Relaxed structures: amorphous B60N40 at 2.853 g/cm³

A learned potential made each cell by melting and quenching, and DFT then relaxed it at 0 K.

A cell of the glass, at a fixed density (B60N40), relaxed in r2SCAN+rVV10:
100
Lattice="8.8943 0 0 0 8.8943 0 0 0 8.8943" pbc="T T T"
N 7.295 2.366 0.033
B 7.397 0.696 0.17
N 6.052 4.6 0.212
B 2.393 5.835 0.22
N 2.994 3.056 0.261
B 5.133 5.975 0.435
N 2.45 7.367 0.35
B 7.391 5.274 0.53
N 3.727 0.694 0.642
B 6.176 3.04 0.576
B 1 7.793 0.703
B 8.545 3.061 1.012
N 1.234 0.548 1.192
B 5.123 0.597 1.189
N 8.425 4.588 1.219
B 3.467 3.719 1.395
B 2.642 0.912 1.634
N 7.716 0.202 1.682
N 5.76 2.11 1.739
B 3.156 5.28 1.722
N 4.447 6.278 1.716
B 3.08 6.941 1.661
N 0.341 6.998 2.039
B 0.302 5.382 2.099
B 7.784 7.542 2.061
B 0.172 0.846 2.204
N 8.509 2.303 2.385
N 5.009 8.601 2.437
B 7.058 1.435 2.507
N 6.803 6.708 2.65
B 5.094 3.177 2.651
B 5.33 7.092 2.774
N 2.679 7.621 2.968
B 3.504 3.26 3.149
B 3.619 8.851 3.051
B 2.945 1.543 3.185
N 6.1 4.175 3.184
B 1.096 7.701 3.244
N 0.84 4.606 3.254
B 2.576 4.836 3.356
B 6.699 5.436 3.43
N 0.545 0.235 3.585
B 0.134 3.146 3.629
N 6.783 0.843 3.92
B 5.451 8.771 3.893
B 1.673 1.176 4.167
B 2.696 6.57 4.188
B 4.359 2.511 4.308
B 8.166 0.309 4.518
B 3.907 0.84 4.479
B 6.545 3.744 4.547
B 1.097 5.417 4.465
N 1.119 6.877 4.51
B 5.181 7.156 4.593
N 0.983 2.365 4.709
N 7.937 3.214 4.743
B 3.247 3.874 4.812
N 7.129 5.286 4.936
B 5.919 1.324 5.089
N 5.588 2.778 5.272
N 3.646 6.909 5.328
N 7.998 7.991 5.276
B 8.564 2.033 5.437
B 1.79 3.439 5.53
B 6.245 6.257 5.54
N 2.732 0.511 5.554
B 8.192 4.417 5.709
B 0.286 7.324 5.664
N 0.859 4.759 5.753
N 4.099 4.444 6.044
B 6.73 7.965 5.963
B 3.373 8.178 6.052
N 6.366 0.556 6.367
B 4.161 5.805 6.383
B 4.727 3.117 6.464
B 7.908 1.133 6.749
B 2.332 1.43 6.683
N 2.041 2.796 6.804
B 1.13 5.61 7.011
N 0.657 6.964 6.973
N 7.697 4.11 7.087
B 6.405 6.69 7.146
N 4.069 8.243 7.358
B 5.321 0.676 7.474
N 4.623 2.035 7.513
B 8.144 2.832 7.721
B 6.93 5.124 7.721
B 4.711 6.83 7.68
N 2.166 0.79 7.936
N 8.491 0.376 8.005
B 1.863 3.469 8.188
N 1.749 5.016 8.15
B 8.871 7.676 8.231
B 7.486 6.677 8.526
B 3.074 8.594 8.461
B 0.892 1.149 8.65
B 3.529 1.861 8.559
B 6.014 7.464 8.575
N 0.565 2.702 8.677
N 5.967 0.125 8.822

A cell of the glass, at a fixed density (B60N40), relaxed in r2SCAN+rVV10:
100
Lattice="8.8943 0 0 0 8.8943 0 0 0 8.8943" pbc="T T T"
B 0.011 3.292 0.042
B 1.685 7.162 0.052
N 3.047 7.783 0.051
B 5.85 1.053 0.445
B 3.07 0.381 0.538
N 7.414 3.015 0.535
B 8.542 8.221 0.56
B 0.231 5.18 0.737
N 1.404 6.075 0.867
N 3.348 3.212 1.019
B 7.379 7.002 1.096
B 7.363 1.629 1.172
B 4.443 4.262 1.181
B 0.533 0.566 1.349
N 0.807 3.724 1.258
N 7.804 5.473 1.398
B 2.213 4.024 1.55
B 4.492 0.592 1.588
N 1.999 0.78 1.566
B 7.07 4.105 1.726
B 3.941 7.817 1.699
B 3.192 1.935 1.934
B 5.993 0.883 2.154
N 8.565 1.51 2.167
N 5.445 4.253 2.326
B 1.788 6.24 2.355
N 5.055 7.031 2.379
B 0.252 2.999 2.528
B 6.577 7.402 2.539
N 2.623 4.981 2.577
N 2.771 7.53 2.739
B 8.144 5.484 2.893
N 7.921 3.833 2.985
B 2.056 8.845 2.97
B 5.443 5.721 3.098
N 6.82 0.07 3.167
N 0.499 6.246 3.174
B 8.277 0.781 3.491
B 2.674 2.385 3.489
B 5.057 3.322 3.543
N 6.865 6.166 3.535
N 1.259 2.882 3.604
B 4.079 7.294 3.615
B 3.324 4.817 3.773
N 0.652 8.671 3.894
N 2.642 0.897 4.153
N 3.674 3.426 4.198
B 0.426 7.155 4.242
N 6.017 2.672 4.291
B 7.402 3.268 4.278
N 4.261 5.869 4.272
N 4.62 8.478 4.425
B 6.021 8.857 4.357
N 8.256 1.927 4.748
B 0.74 2.527 4.85
B 3.862 0.681 4.874
B 1.525 0.359 4.973
B 7.076 6.147 5.046
N 7.364 4.553 5.386
N 6.52 0.387 5.635
B 5.77 1.945 5.621
B 3.798 3.292 5.748
B 8.648 6.682 5.679
B 4.691 5.941 5.815
N 4.326 1.719 5.931
B 1.173 6.008 5.859
N 5.983 6.728 5.907
B 7.609 1.431 6.087
B 8.607 4.968 6.145
N 1.619 0.05 6.324
N 4.856 4.355 6.33
B 5.862 8.095 6.321
B 1.42 2.651 6.352
B 6.404 4.096 6.447
N 6.696 2.593 6.657
B 2.475 5.608 6.683
N 3.615 6.528 6.744
B 2.506 3.84 6.984
N 8.274 0.931 7.328
B 1.91 1.248 7.262
B 0.593 3.668 7.29
B 0.174 6.441 7.311
B 0.55 8.842 7.285
B 4.432 1.133 7.398
N 4.919 8.524 7.398
B 4.016 4.348 7.631
B 0.46 1.961 7.73
B 3.807 7.544 7.681
N 6.8 4.635 7.851
B 8.385 4.892 7.892
N 3.116 1.316 8.142
B 6.485 3.011 8.162
N 0.505 7.69 8.2
N 5.196 2.171 8.449
B 6.093 8.26 8.425
B 3.671 2.686 8.536
B 5.915 5.619 8.507
B 7.416 0.459 8.643
N 6.332 6.942 8.85
N 4.621 4.97 8.853

A cell of the glass, at a fixed density (B60N40), relaxed in r2SCAN+rVV10:
100
Lattice="8.8943 0 0 0 8.8943 0 0 0 8.8943" pbc="T T T"
B 4.266 8.442 0.134
N 5.796 0.181 0.202
B 5.959 1.762 0.263
B 2.08 6.126 0.476
B 8.333 7.206 0.585
N 7.823 4.054 0.693
B 7.504 2.51 0.791
B 4.578 5.916 0.807
N 5.331 4.674 0.901
B 2.934 3.074 1.087
B 0.478 4.242 1.093
N 0.975 7.08 1.19
B 1.614 8.493 1.252
B 0.503 1.639 1.371
B 4.381 2.154 1.429
N 1.416 2.857 1.524
N 3.292 5.902 1.461
N 3.196 8.437 1.467
B 6.178 8.426 1.521
N 7.143 7.414 1.596
B 6.668 4.385 1.696
B 4.713 3.733 1.928
B 6.072 2.443 2.057
N 0.854 0.48 2.31
B 3.921 0.69 2.261
N 0.717 4.915 2.398
B 3.366 7.185 2.392
B 1.732 3.964 2.509
B 3.36 4.594 2.509
B 0.894 6.373 2.676
N 5.315 8.849 2.711
N 6.923 5.244 2.91
B 7.265 6.791 2.949
B 6.14 1.171 3.301
N 3.131 1.313 3.407
N 2.234 6.723 3.412
N 8.672 7.073 3.478
B 4.563 7.62 3.464
B 0.036 8.628 3.461
B 1.674 1.095 3.556
B 3.199 5.602 3.856
N 7.745 0.744 4.032
N 0.885 2.235 4.126
B 7.286 4.641 4.086
B 8.363 2.093 4.234
B 2.366 7.858 4.325
N 6.717 7.514 4.401
N 1.207 8.75 4.496
N 5.391 1.738 4.6
B 3.757 1.735 4.663
N 7.522 3.225 4.698
B 1.625 3.228 4.826
B 5.362 7.2 4.849
B 7.981 6.823 4.92
B 6.039 2.992 5.001
N 0.951 4.416 5.137
B 3.756 8.102 5.145
N 7.533 5.416 5.339
N 3.215 5.46 5.335
B 7.271 8.732 5.265
N 2.96 2.954 5.487
N 5.314 4.032 5.556
B 8.481 4.3 5.716
B 1.774 5.393 5.718
N 3.828 0.637 5.784
B 5.303 0.831 5.829
B 3.86 4.179 5.896
B 0.626 8.817 5.851
N 8.42 7.812 6.017
B 6.107 5.165 6.118
B 3.788 6.694 6.117
N 5.34 6.463 6.157
N 6.459 0.374 6.483
N 1.342 6.174 6.76
B 2.958 0.914 6.903
B 1.138 1.012 7.005
B 2.271 2.5 6.95
N 8.655 4.07 7.177
B 7.921 7.344 7.436
B 2.277 7.068 7.477
B 0.598 2.87 7.569
N 6.256 5.005 7.645
B 5.897 6.662 7.591
N 3.749 4.608 7.664
B 0.569 5.38 7.719
B 3.551 6.141 7.862
B 6.705 8.636 7.892
B 2.04 8.701 7.984
B 7.618 4.734 8.215
N 3.408 0.51 8.262
B 3.633 2.023 8.251
N 5.03 2.552 8.278
B 5.126 4.127 8.27
N 8.281 6.14 8.293
B 2.584 3.845 8.409
N 8.198 8.418 8.469
B 0.571 0.382 8.594
N 4.708 6.914 8.609
B 8.786 1.904 8.702
N 1.424 4.838 8.857

A cell of the glass, at a fixed density (B60N40), relaxed in r2SCAN+rVV10:
100
Lattice="8.8943 0 0 0 8.8943 0 0 0 8.8943" pbc="T T T"
B 1.859 3.145 0.091
B 6.268 6.726 0.238
B 3.909 6.767 0.161
N 7.02 3.523 0.352
B 6.668 8.399 0.629
N 7.495 5.943 0.824
B 6.87 2.092 0.876
N 4.158 3.723 0.86
B 2.983 4.625 0.893
N 8.173 8.276 0.872
N 4.983 6.401 1.067
N 8.283 1.81 1.385
B 8.82 0.497 1.522
N 1.777 2.546 1.526
B 0.3 2.867 1.624
B 7.307 4.626 1.554
B 4.858 0.857 1.718
B 8.267 6.994 1.728
B 2.136 1.16 1.974
B 4.707 3.154 2.045
N 0.8 6.668 2.023
N 5.812 8.543 2.032
N 5.804 2.096 2.102
N 8.805 4.231 2.064
N 1.128 0.227 2.22
B 1.004 5.321 2.174
B 4.872 7.379 2.237
N 2.368 4.817 2.281
N 3.458 0.71 2.437
B 5.051 5.614 2.379
B 1.662 7.75 2.424
N 6.234 4.746 2.647
B 3.319 8.012 2.763
B 2.291 3.402 2.864
B 3.678 4.993 3.144
N 7.604 7.184 3.08
B 6.844 8.414 3.074
B 6.942 1.974 3.243
N 3.785 3.352 3.27
N 7.393 0.683 3.698
B 8.836 3.891 3.708
B 6.386 4.018 3.841
B 4.84 6.859 3.827
B 3.498 0.49 3.948
N 7.505 3.116 3.902
N 1.286 3.225 3.9
B 7.899 6.386 4.187
N 8.846 5.291 4.348
B 2.494 8.037 4.342
N 4.571 1.258 4.555
B 4.198 2.72 4.597
N 3.891 5.848 4.599
B 8.416 0.465 4.694
N 5.445 3.788 5.026
B 5.884 7.485 5.066
B 1.487 2.682 5.223
N 0.672 1.27 5.307
B 0.944 5.733 5.27
B 2.879 6.78 5.321
B 1.83 0.309 5.357
N 7.193 6.863 5.442
B 4.411 4.793 5.508
B 1.25 7.461 5.527
B 5.313 0.822 5.659
N 3.139 2.794 5.76
B 8.371 8.06 5.784
B 6.38 3.095 6.099
N 5.306 8.329 6.075
N 6.252 1.665 6.331
N 0.91 3.43 6.401
B 1.642 4.751 6.49
N 2.608 0.592 6.635
B 3.378 4.125 6.58
B 6.899 5.95 6.654
N 2.351 7.077 6.707
B 0.004 1.357 6.768
B 3.412 1.757 6.798
B 8.398 3.084 6.764
B 7.243 4.3 6.91
N 8.163 8.877 7.153
B 5.165 7.677 7.32
B 6.96 0.861 7.382
B 1.6 6.11 7.6
N 5.985 6.528 7.61
B 2.708 8.271 7.561
B 1.514 0.994 7.684
B 0.841 2.644 7.748
N 4.085 1.912 8.019
B 2.551 4.556 7.969
B 6.092 3.793 8.077
N 0.319 6.594 8.105
B 4.481 3.362 8.298
B 8.251 3.896 8.321
N 4.081 8.073 8.284
B 0.143 8.046 8.423
N 1.499 8.715 8.447
B 8.431 5.555 8.615
N 6.372 0.865 8.752
N 2.886 5.803 8.807
B 4.731 0.861 8.883

A cell of the glass, at a fixed density (B60N40), relaxed in r2SCAN+rVV10:
100
Lattice="8.8943 0 0 0 8.8943 0 0 0 8.8943" pbc="T T T"
N 6.367 1.231 0.043
B 8.333 3.774 0.04
N 0.475 2.553 0.113
B 3.952 4.27 0.244
N 4.853 5.374 0.348
B 4.183 6.911 0.278
N 5.173 7.994 0.705
N 2.515 4.311 0.776
B 8.571 8.727 0.805
B 1.336 0.302 0.863
B 1.937 6.048 0.887
B 0.238 1.592 1.139
B 6.498 7.067 1.15
N 3.105 6.81 1.223
N 8.257 4.33 1.446
B 6.966 0.969 1.494
B 5.08 5.283 1.857
B 0.59 7.849 1.885
B 7.61 8.009 1.89
N 7.974 1.948 2.033
B 3.084 3.608 2.052
N 0.935 6.311 2.051
B 4.968 8.63 2.086
B 7.562 3.366 2.243
B 1.719 1.217 2.272
N 6.046 6.159 2.3
B 0.019 5.199 2.38
N 5.878 0.746 2.468
N 4.372 4.187 2.506
B 3.072 7.304 2.532
N 2.563 2.407 2.648
N 4.063 8.148 3.051
B 0.902 0.007 3.198
B 8.697 1.35 3.264
N 7.599 7.682 3.282
B 5.266 3.455 3.365
N 6.697 3.616 3.38
B 1.838 6.712 3.399
B 6.769 6.558 3.497
N 8.885 4.746 3.77
B 5.919 1.14 3.881
B 3.177 2.09 3.936
N 4.619 2.365 4.084
N 2.336 5.488 4.15
B 8.347 8.567 4.18
B 7.903 3.723 4.335
N 8.661 2.294 4.355
B 1.227 4.713 4.463
B 1.237 7.891 4.526
B 4.107 8.154 4.523
B 7.46 1.311 4.771
N 6.567 6.246 4.86
N 2.387 1.627 5.066
B 3.382 5.595 5.082
B 0.993 2.249 5.276
N 4.194 6.78 5.279
B 5.662 7.317 5.317
B 2.766 0.211 5.444
B 5.194 0.234 5.371
B 5.228 1.931 5.356
N 1.321 3.793 5.596
N 7.7 4.068 5.879
B 0.028 7.772 5.934
B 7.579 8.886 5.88
N 3.584 4.487 6.036
B 7.116 5.527 6
B 1.779 7.849 6.111
N 5.488 2.991 6.284
B 2.568 3.551 6.315
B 4.939 4.279 6.397
B 7.741 1.566 6.547
B 0.141 3.684 6.532
N 0.291 2.082 6.628
B 6.882 3.001 6.683
N 8.332 6.442 6.722
B 4.85 6.796 6.749
B 5.985 8.384 6.656
N 5.72 5.425 6.926
B 2.372 6.873 7.366
B 0.505 8.573 7.428
B 2.948 8.865 7.434
N 2.433 2.769 7.622
B 0.427 5.79 7.642
B 7.098 0.471 7.707
N 3.745 7.125 7.733
B 1.172 1.856 7.775
N 0.413 4.38 7.879
N 4.006 0.774 8.024
B 7.709 7.057 7.955
N 1.591 0.398 8.149
B 3.676 2.11 8.179
N 8.212 8.402 8.289
N 6.88 3.685 8.388
B 6.152 5.181 8.385
N 1.465 6.422 8.368
B 5.306 0.191 8.512
B 1.587 3.611 8.681
B 5.945 2.654 8.765
N 6.984 6.319 8.835
N 4.539 3.004 8.853

A cell of the glass, at a fixed density (B60N40), relaxed in r2SCAN+rVV10:
100
Lattice="8.8943 0 0 0 8.8943 0 0 0 8.8943" pbc="T T T"
B 7.485 1.116 0.02
N 0.228 7.255 -0.001
B 7.822 7.93 0.045
N 6.062 1.309 0.45
B 8.409 2.737 0.356
N 4.88 3.55 0.544
B 1.098 1.264 0.62
N 1.037 2.898 0.616
B 5.465 4.934 0.618
B 3.481 3.501 0.868
B 3.505 0.392 1.032
N 8.525 1.196 1.024
B 4.119 6.246 1.009
N 6.83 7.836 1.032
B 5.822 2.659 1.251
N 7.322 3.151 1.435
B 6.047 0.173 1.55
N 2.156 0.626 1.476
N 4.59 0.026 1.895
B 7.072 4.545 1.921
N 8.012 5.677 1.925
N 3.014 6.21 1.89
B 1.376 3.162 2.077
B 7.082 6.857 2.095
N 2.943 3.067 2.175
B 5.665 5.522 2.165
B 8.003 1.865 2.274
B 0.36 5.749 2.535
N 1.229 4.565 2.721
N 6.912 0.797 2.83
B 2.617 5.107 2.84
B 2.338 7.169 2.805
B 1.959 0.367 2.866
N 5.299 2.72 2.881
N 0.92 6.996 3.005
N 0.341 2.387 3.075
B 3.839 2.617 3.154
B 5.785 4.252 3.231
B 0.208 8.228 3.294
B 4.281 8.537 3.309
N 2.842 8.312 3.482
B 7.484 8.324 3.462
B 6.04 1.625 3.744
B 6.286 6.854 3.664
B 0.879 1.137 3.85
N 4.861 7.272 3.858
B 0.617 3.658 3.959
N 3.101 5.277 4.144
B 4.358 5.946 4.349
N 5 0.767 4.443
B 7.038 3.936 4.382
N 8.399 4.384 4.54
B 2.338 1.927 4.634
B 8.591 0.07 4.819
N 6.87 2.405 4.821
B 5.896 5.18 4.77
B 4.02 1.847 4.875
N 1.723 3.333 5.046
B 8.583 5.62 5.179
B 8.047 1.574 5.275
B 2.348 4.875 5.318
B 7.108 6.453 5.26
B 4.544 7.405 5.362
B 5.325 0.013 5.785
N 1.067 5.802 5.787
N 4.567 2.832 5.909
B 2.936 0.743 5.95
B 6.02 2.993 5.972
B 4.77 5.86 6.026
N 0.484 8.387 5.99
B 1.238 7.237 6.233
N 3.831 8.488 6.161
B 6.03 7.283 6.266
N 8.821 1.975 6.526
B 1.133 3.137 6.467
N 3.494 5.05 6.616
B 3.603 3.543 6.739
B 0.154 0.521 7.068
N 6.798 3.368 7.132
B 0.715 4.692 7.079
B 6.223 8.753 7.234
N 2.436 2.839 7.416
N 2.201 7.315 7.425
B 2.551 1.281 7.505
B 7.972 2.678 7.523
B 3.536 8.063 7.645
B 7.038 4.674 7.709
B 5.431 6.565 7.73
N 7.673 0.119 7.83
B 2.832 5.938 7.765
N 8.396 5.013 7.887
N 1.269 0.597 8.141
B 5.23 0.653 8.27
N 1.696 5.123 8.343
N 6.068 5.483 8.318
B 1.274 8.001 8.331
N 3.738 0.538 8.43
N 4.113 6.813 8.463
B 2.136 3.659 8.743
B 0.366 5.825 8.691
